Relaxed structures: Pm-3m TlBr(110) on P21/c La2SiO5(010)

8 cells of TlBr(110) on 3 of La2SiO5(010), with [1-13] along [10-1]; the film is strained by +3.2% and +1.4% in the plane and −1.9% along its normal. The learned potential PET-MAD placed the film on the substrate, for up to three pairs of terminations. DFT then relaxed up to 6 Å on each side of the interface, with the rest of the substrate held and the rest of the film rigid, and the same atoms of each slab alone.

The interface (56 Br, 60 La, 150 O, 30 Si and 56 Tl atoms), relaxed in r2SCAN+rVV10:
352
Lattice="-9.9737 8.7938 0 -11.0614 -8.7938 0 0 0 50.4" pbc="T T F"
O -11.342 -5.055 6.536
O -14.304 3.738 6.536
O -7.292 3.738 6.536
O -11.243 -7.716 7.323
O -17.047 -0.986 7.333
O -10.035 -0.985 7.333
O -3.023 -0.985 7.333
O -14.205 1.078 7.323
O -7.194 1.078 7.323
La -19.175 -0.16 7.38
La -12.163 -0.16 7.38
La -5.152 -0.16 7.38
La -17.155 -3.314 7.583
La -10.143 -3.314 7.583
La -13.105 5.48 7.583
Si -11.441 -6.148 7.69
Si -14.403 2.646 7.69
Si -7.391 2.646 7.69
O -12.309 -2.496 7.768
O -5.297 -2.496 7.768
O -8.259 6.298 7.768
O -14.807 -3.371 8.12
O -7.795 -3.371 8.12
O -10.758 5.423 8.12
O -12.781 -6.171 8.689
O -10.255 -5.662 8.748
O -15.743 2.623 8.689
O -8.731 2.623 8.689
O -13.217 3.132 8.748
O -6.206 3.132 8.748
Si -13.518 -2.683 8.838
Si -6.507 -2.683 8.838
Si -9.469 6.111 8.838
La -15.876 0.142 9.015
La -8.865 0.142 9.015
La -1.853 0.142 9.015
O -18.239 0.94 9.137
O -11.228 0.94 9.137
O -4.216 0.94 9.137
O -13.724 -1.091 9.25
O -6.712 -1.091 9.25
O -9.674 7.703 9.25
La -7.965 -5.401 9.529
La -10.927 3.392 9.529
La -3.915 3.392 9.529
O -13.166 -3.58 10.138
O -6.154 -3.58 10.138
O -9.116 5.214 10.138
O -16.744 -3.54 10.174
O -9.732 -3.54 10.174
O -12.694 5.254 10.174
La -11.536 -5.396 10.896
La -14.498 3.397 10.896
La -7.487 3.397 10.896
O -17.125 -1.027 11.033
O -10.114 -1.027 11.033
O -3.102 -1.027 11.033
O -11.727 -7.795 11.057
La -19.46 0.075 11.081
La -12.448 0.075 11.081
La -5.437 0.075 11.081
O -14.689 0.999 11.057
O -7.677 0.999 11.057
O -9.344 -6.223 11.508
Si -16.951 -2.59 11.454
Si -9.94 -2.59 11.454
O -12.306 2.571 11.508
O -5.294 2.571 11.508
Si -12.902 6.204 11.454
O -13.881 -5.602 11.773
O -16.843 3.191 11.773
O -9.831 3.191 11.773
O -11.192 -3.204 12.312
O -4.18 -3.204 12.312
O -7.142 5.589 12.312
Si -8.147 -6.167 12.616
O -15.725 -2.575 12.562
O -8.713 -2.575 12.562
Si -11.109 2.627 12.616
Si -4.097 2.627 12.616
O -11.675 6.219 12.562
O -13.364 -0.994 12.98
O -6.352 -0.994 12.98
La -15.629 -0.101 12.967
La -8.617 -0.101 12.967
La -1.605 -0.101 12.967
O -17.923 1.05 13.025
O -10.912 1.05 13.025
O -3.9 1.05 13.025
O -9.314 7.8 12.98
La -13.528 -3.422 13.186
La -6.516 -3.422 13.186
La -9.478 5.372 13.186
O -11.891 -5.212 13.927
O -8.385 -5.212 13.888
O -14.853 3.582 13.927
O -11.347 3.582 13.888
O -7.841 3.582 13.927
O -4.335 3.582 13.888
La -17.033 -3.422 14.628
La -10.022 -3.422 14.628
La -12.984 5.372 14.628
O -11.456 -7.744 14.789
O -16.87 -0.994 14.834
O -9.858 -0.994 14.834
O -2.846 -0.994 14.834
La -19.135 -0.101 14.848
La -12.123 -0.101 14.848
La -5.111 -0.101 14.848
O -14.418 1.05 14.789
O -7.406 1.05 14.789
Si -11.652 -6.167 15.198
Si -14.614 2.627 15.198
Si -7.603 2.627 15.198
O -12.219 -2.575 15.252
O -5.208 -2.575 15.252
O -8.17 6.218 15.252
O -14.698 -3.204 15.502
O -7.686 -3.204 15.502
O -10.648 5.589 15.502
O -10.387 -5.59 16.063
O -13.349 3.204 16.063
O -6.337 3.204 16.063
O -12.865 -6.218 16.313
O -15.827 2.575 16.313
O -8.816 2.575 16.313
Si -13.432 -2.627 16.367
Si -6.421 -2.627 16.367
Si -9.383 6.167 16.367
La -15.924 0.101 16.717
La -8.912 0.101 16.717
La -1.9 0.101 16.717
O -18.189 0.994 16.731
O -11.177 0.994 16.731
O -4.165 0.994 16.731
O -13.629 -1.05 16.776
O -6.617 -1.05 16.776
O -9.579 7.744 16.776
La -8.051 -5.372 16.937
La -11.013 3.422 16.937
La -4.002 3.422 16.937
O -13.194 -3.582 17.638
O -6.182 -3.582 17.638
O -9.144 5.212 17.638
O -16.7 -3.582 17.677
O -9.688 -3.582 17.677
O -12.65 5.212 17.677
La -11.557 -5.372 18.379
La -14.519 3.422 18.379
La -7.507 3.422 18.379
O -17.135 -1.05 18.54
O -10.123 -1.05 18.54
O -3.111 -1.05 18.54
O -11.721 -7.8 18.585
La -19.43 0.101 18.598
La -12.418 0.101 18.598
La -5.406 0.101 18.598
O -14.683 0.994 18.585
O -7.671 0.994 18.585
Si -16.938 -2.627 18.948
Si -9.926 -2.627 18.948
Si -12.888 6.167 18.948
O -9.36 -6.218 19.003
O -12.322 2.575 19.003
O -5.31 2.575 19.003
O -13.893 -5.59 19.253
O -16.855 3.204 19.253
O -9.843 3.204 19.253
O -11.2 -3.193 19.8
O -4.182 -3.228 19.809
O -7.144 5.578 19.803
Si -8.139 -6.189 20.115
O -15.727 -2.579 20.052
O -8.723 -2.567 20.062
Si -11.102 2.601 20.117
Si -4.09 2.603 20.118
O -11.696 6.22 20.072
O -13.363 -0.982 20.505
O -6.349 -0.985 20.494
La -15.624 -0.083 20.5
La -8.599 -0.074 20.468
La -1.587 -0.077 20.481
O -17.929 1.038 20.53
O -10.915 1.031 20.532
O -3.909 1.032 20.531
O -9.332 7.786 20.459
La -13.546 -3.414 20.669
La -6.528 -3.392 20.685
La -9.498 5.377 20.657
O -11.882 -5.201 21.413
O -8.349 -5.23 21.396
O -11.331 3.536 21.404
O -4.303 3.537 21.41
O -7.877 3.549 21.464
O -14.973 3.625 21.624
La -17.074 -3.41 22.084
La -10.081 -3.391 22.058
La -13.047 5.418 22.108
O -11.345 -7.69 22.3
O -16.835 -1.019 22.333
O -7.341 1.048 22.316
O -14.369 1.097 22.335
O -9.832 -0.934 22.379
O -2.819 -0.943 22.356
La -19.159 -0.166 22.445
La -12.175 -0.115 22.458
La -5.113 -0.105 22.475
Si -11.585 -6.111 22.716
Si -7.536 2.63 22.744
O -8.233 6.166 22.749
O -12.246 -2.584 22.792
O -5.278 -2.545 22.806
Si -14.549 2.654 22.847
O -14.737 -3.184 22.877
O -7.779 -3.106 22.923
O -10.721 5.582 22.891
O -10.331 -5.408 23.509
O -13.223 3.313 23.543
O -6.25 3.273 23.517
O -12.824 -6.273 23.771
Si -13.528 -2.627 23.84
Si -9.488 6.152 23.822
Si -6.537 -2.594 23.877
O -8.727 2.468 23.864
La -7.931 -5.525 24.001
O -17.988 1.038 23.962
O -15.641 2.471 24.052
La -10.915 3.318 24.105
La -15.938 0.029 24.24
La -8.876 0.05 24.158
La -1.807 0.108 24.191
La -3.925 3.317 24.177
O -9.705 7.699 24.236
O -13.712 -1.069 24.271
O -11.068 0.95 24.267
O -4.049 0.965 24.288
O -6.707 -1.044 24.352
O -13.462 -3.689 25.045
O -9.389 5.101 25.036
O -6.461 -3.687 25.062
Br -16.929 -2.681 25.437
Br -12.933 6.27 25.456
Br -9.835 -2.316 25.84
Tl -7.702 3.71 26.131
Tl -11.54 -5.072 26.188
Tl -14.567 3.557 26.235
Tl -12.083 0.072 26.434
Tl -4.935 -0.073 26.459
Br -8.456 -5.974 26.925
Br -11.202 3.084 27.086
Br -15.244 0.436 27.196
Br -1.401 0.767 27.16
Br -4.459 3.073 27.21
Tl -7.248 -3.209 27.345
Tl -14.184 -2.775 27.348
Tl -10.164 6.552 27.275
Tl -10.19 -7.185 29.705
Br -11.589 -4.334 29.744
Tl -3.092 1.888 29.947
Br -8.182 6.554 29.931
Br -2.203 -1.354 30.024
Br -6.019 -0.009 29.955
Br -9.919 0.959 29.992
Tl -6.894 3.382 30.035
Tl -12.731 -0.741 30.095
Tl -16.686 -0.019 30.063
Br -13.708 2.309 30.101
Tl -10.974 4.234 30.149
Br -7.584 -5.375 30.244
Br -15.509 -3.25 30.19
Tl -4.809 -3.221 30.152
Tl -8.891 -2.084 30.199
Br -12.368 -7.105 32.731
Tl -9.603 -4.907 32.731
Tl -13.479 -3.807 32.731
Tl -17.355 -2.708 32.731
Br -6.838 -2.708 32.731
Br -10.714 -1.609 32.731
Br -14.59 -0.51 32.731
Tl -4.072 -0.51 32.731
Br -18.466 0.59 32.731
Tl -7.948 0.59 32.731
Tl -11.824 1.689 32.731
Tl -15.7 2.788 32.731
Br -5.183 2.788 32.731
Br -9.059 3.887 32.731
Br -12.935 4.986 32.731
Tl -10.17 7.185 32.731
Tl -10.43 -7.655 35.473
Br -7.665 -5.456 35.473
Br -11.541 -4.357 35.473
Br -15.417 -3.258 35.473
Tl -4.9 -3.258 35.473
Tl -8.776 -2.159 35.473
Tl -12.652 -1.059 35.473
Br -2.134 -1.059 35.473
Tl -16.528 0.04 35.473
Br -6.01 0.04 35.473
Br -9.886 1.139 35.473
Br -13.762 2.238 35.473
Tl -3.245 2.238 35.473
Tl -7.121 3.338 35.473
Tl -10.997 4.437 35.473
Br -8.232 6.635 35.473
Br -12.368 -7.105 38.216
Tl -9.603 -4.907 38.216
Tl -13.479 -3.807 38.216
Tl -17.355 -2.708 38.216
Br -6.838 -2.708 38.216
Br -10.714 -1.609 38.216
Br -14.59 -0.51 38.216
Tl -4.072 -0.51 38.216
Br -18.466 0.59 38.216
Tl -7.948 0.59 38.216
Tl -11.824 1.689 38.216
Tl -15.7 2.788 38.216
Br -5.183 2.788 38.216
Br -9.059 3.887 38.216
Br -12.935 4.986 38.216
Tl -10.17 7.185 38.216
Tl -10.432 -7.664 41.06
Br -7.674 -5.46 41.065
Br -11.55 -4.36 41.065
Br -15.426 -3.261 41.065
Tl -4.902 -3.267 41.06
Tl -8.778 -2.168 41.06
Tl -12.654 -1.069 41.06
Br -2.143 -1.063 41.065
Tl -16.53 0.03 41.06
Br -6.019 0.037 41.065
Br -9.896 1.136 41.065
Br -13.772 2.235 41.065
Tl -3.247 2.229 41.06
Tl -7.123 3.328 41.06
Tl -10.999 4.427 41.06
Br -8.241 6.632 41.065
Br -12.373 -7.085 43.718
Tl -9.609 -4.899 43.707
Tl -13.485 -3.8 43.707
Tl -17.361 -2.701 43.707
Br -6.842 -2.688 43.718
Br -10.718 -1.589 43.718
Br -14.594 -0.49 43.718
Tl -4.078 -0.502 43.707
Br -18.471 0.61 43.718
Tl -7.954 0.597 43.707
Tl -11.83 1.696 43.707
Tl -15.706 2.795 43.707
Br -5.188 2.808 43.718
Br -9.064 3.907 43.718
Br -12.94 5.006 43.718
Tl -10.176 7.192 43.707

The strained slab of Pm-3m TlBr(110) alone (56 Br and 56 Tl atoms), relaxed in r2SCAN+rVV10:
112
Lattice="-9.9737 8.7938 0 -11.0614 -8.7938 0 0 0 30.24" pbc="T T F"
Br -12.415 -7.099 6.935
Br -6.878 -2.686 6.938
Br -10.67 -1.552 6.934
Br -14.634 -0.494 6.934
Br -18.426 0.633 6.933
Br -5.149 2.826 6.936
Br -9.105 3.892 6.936
Br -12.897 5.038 6.936
Tl -9.543 -4.671 6.98
Tl -13.574 -4.083 6.955
Tl -17.289 -2.493 6.979
Tl -4.027 -0.343 6.982
Tl -8.03 0.37 6.971
Tl -11.777 1.88 6.978
Tl -15.795 2.541 6.957
Tl -10.249 6.939 6.961
Tl -10.443 -7.651 9.475
Tl -4.916 -3.273 9.492
Tl -12.669 -1.075 9.479
Tl -7.131 3.345 9.486
Br -7.67 -5.438 9.596
Br -11.545 -4.34 9.579
Br -15.419 -3.241 9.596
Br -2.137 -1.045 9.602
Br -6.015 0.055 9.59
Br -9.89 1.154 9.601
Br -13.768 2.253 9.585
Br -8.234 6.652 9.584
Tl -8.786 -2.139 9.708
Tl -16.538 0.051 9.712
Tl -3.255 2.236 9.704
Tl -11.005 4.443 9.704
Br -12.369 -7.098 12.404
Tl -9.604 -4.9 12.404
Tl -13.48 -3.801 12.404
Tl -17.356 -2.701 12.404
Br -6.839 -2.701 12.404
Br -10.715 -1.602 12.404
Br -14.591 -0.503 12.404
Tl -4.074 -0.503 12.404
Br -18.467 0.596 12.404
Tl -7.95 0.596 12.404
Tl -11.826 1.696 12.404
Tl -15.702 2.795 12.404
Br -5.184 2.795 12.404
Br -9.06 3.894 12.404
Br -12.936 4.993 12.404
Tl -10.171 7.192 12.404
Tl -10.431 -7.648 15.146
Br -7.666 -5.449 15.146
Br -11.542 -4.35 15.146
Br -15.418 -3.251 15.146
Tl -4.901 -3.251 15.146
Tl -8.777 -2.152 15.146
Tl -12.653 -1.053 15.146
Br -2.135 -1.053 15.146
Tl -16.529 0.047 15.146
Br -6.011 0.047 15.146
Br -9.888 1.146 15.146
Br -13.764 2.245 15.146
Tl -3.246 2.245 15.146
Tl -7.122 3.344 15.146
Tl -10.998 4.444 15.146
Br -8.233 6.642 15.146
Br -12.369 -7.098 17.889
Tl -9.604 -4.9 17.889
Tl -13.48 -3.801 17.889
Tl -17.356 -2.701 17.889
Br -6.839 -2.701 17.889
Br -10.715 -1.602 17.889
Br -14.591 -0.503 17.889
Tl -4.074 -0.503 17.889
Br -18.467 0.596 17.889
Tl -7.95 0.596 17.889
Tl -11.826 1.696 17.889
Tl -15.702 2.795 17.889
Br -5.184 2.795 17.889
Br -9.06 3.894 17.889
Br -12.936 4.993 17.889
Tl -10.171 7.192 17.889
Tl -10.433 -7.657 20.733
Br -7.675 -5.453 20.738
Br -11.551 -4.354 20.738
Br -15.427 -3.254 20.738
Tl -4.903 -3.261 20.733
Tl -8.779 -2.161 20.733
Tl -12.655 -1.062 20.733
Br -2.144 -1.056 20.738
Tl -16.531 0.037 20.733
Br -6.021 0.043 20.738
Br -9.897 1.142 20.738
Br -13.773 2.242 20.738
Tl -3.248 2.236 20.733
Tl -7.124 3.335 20.733
Tl -11 4.434 20.733
Br -8.242 6.639 20.738
Br -12.374 -7.078 23.391
Tl -9.61 -4.893 23.38
Tl -13.486 -3.793 23.38
Tl -17.362 -2.694 23.38
Br -6.843 -2.681 23.391
Br -10.72 -1.582 23.391
Br -14.596 -0.483 23.391
Tl -4.079 -0.496 23.38
Br -18.472 0.616 23.391
Tl -7.955 0.604 23.38
Tl -11.832 1.703 23.38
Tl -15.708 2.802 23.38
Br -5.189 2.815 23.391
Br -9.065 3.914 23.391
Br -12.941 5.013 23.391
Tl -10.177 7.199 23.38
